Relaxed structures: amorphous Zn62Sn21Al17 oxide

A learned potential made each cell by melting and quenching, and DFT then relaxed it at 0 K.

A cell of the glass, with its volume free (Al6O56Sn10Zn27), relaxed in r2SCAN+rVV10:
99
Lattice="10.6263 0 0 0 10.6263 0 0 0 10.6263" pbc="T T T"
Sn 8.517 10.018 0.03
Zn 0.894 9.07 0.137
O 8.7 6.04 0.191
Zn 6.027 1.196 0.278
Sn 4.121 8.405 0.271
O 6.107 8.021 0.412
O 6.327 4.646 0.458
Sn 4.483 3.813 0.577
O 2.25 7.689 0.772
O 0.716 4.995 0.945
O 1.881 10.468 0.918
Zn 1.137 3.02 0.952
O 9.773 8.851 1.026
O 8.729 3.596 1.054
Zn 6.799 6.42 1.08
O 4.138 5.603 1.53
Al 9.039 1.92 1.598
Zn 2.247 5.909 1.594
O 7.787 0.45 1.679
O 5.534 2.377 1.721
O 2.964 3.063 1.698
Sn 9.635 5.34 1.984
O 0.082 1.937 2.083
O 4.203 9.377 2.064
Al 2.556 9.886 2.409
Zn 6.802 3.737 2.655
O 7.683 5.667 2.74
Zn 9.952 8.888 2.947
O 10.273 6.995 3.197
Sn 4.041 2.221 3.278
O 8.127 2.351 3.262
O 2.731 0.614 3.517
O 10.384 4.287 3.547
Zn 4.335 5.578 3.538
O 1.673 8.796 3.496
Zn 0.827 1.272 3.633
Sn 7.602 0.332 3.694
O 2.183 5.773 3.681
O 5.165 3.859 3.812
O 7.085 9.026 3.773
Zn 5.09 9.25 3.832
O 9.706 10.519 3.865
Zn 7.145 7.067 3.966
O 5.51 0.865 4.075
Al 1.179 7.2 4.084
O 5.095 7.209 4.176
Al 1.351 4.278 4.278
O 2.482 2.955 4.445
Zn 9.198 3.156 4.667
O 0.035 2.015 5.356
Zn 2.384 9.31 5.441
O 7.878 0.898 5.611
Zn 6.107 1.81 5.687
O 1.457 7.47 5.824
O 4.242 9.056 5.804
O 6.92 6.47 5.853
Sn 9.838 0.238 6.011
O 1.037 4.662 5.96
Al 5.205 7.43 6.001
Zn 1.965 1.814 6.086
O 8.661 4.254 6.168
O 9.427 8.925 6.176
O 1.269 10.564 6.323
O 5.956 3.502 6.621
Zn 2.441 5.909 6.646
Al 7.078 4.877 6.656
O 4.279 6.13 6.73
Zn 8.021 7.875 6.939
Zn 0.24 8.191 7.221
Sn 10.229 4.864 7.314
O 5.62 0.885 7.4
O 3.14 2.493 7.393
O 6.091 8.322 7.402
O 9.51 6.646 7.637
Zn 4.658 9.815 7.65
O 9.365 0.801 7.873
Zn 7.489 0.941 8.186
Sn 4.981 2.64 8.222
O 1.415 5.344 8.36
O 6.99 5.356 8.386
Zn 5.098 5.907 8.523
Zn 2.254 3.649 8.691
O 9.618 3.768 8.858
Zn 10.34 1.884 9.087
O 0.693 8.129 9.1
O 8.488 8.678 9.144
O 4.134 4.305 9.224
Zn 6.549 8.484 9.23
O 6.863 2.576 9.263
O 3.947 7.092 9.408
Zn 2.06 6.786 9.476
O 3.829 9.833 9.455
Zn 9.618 7.18 9.595
O 1.463 2.264 9.767
O 6.755 10.48 9.782
Sn 7.911 4.226 9.88
Zn 2.782 0.787 10.101
O 4.364 1.938 10.065
O 9.343 1.182 10.566
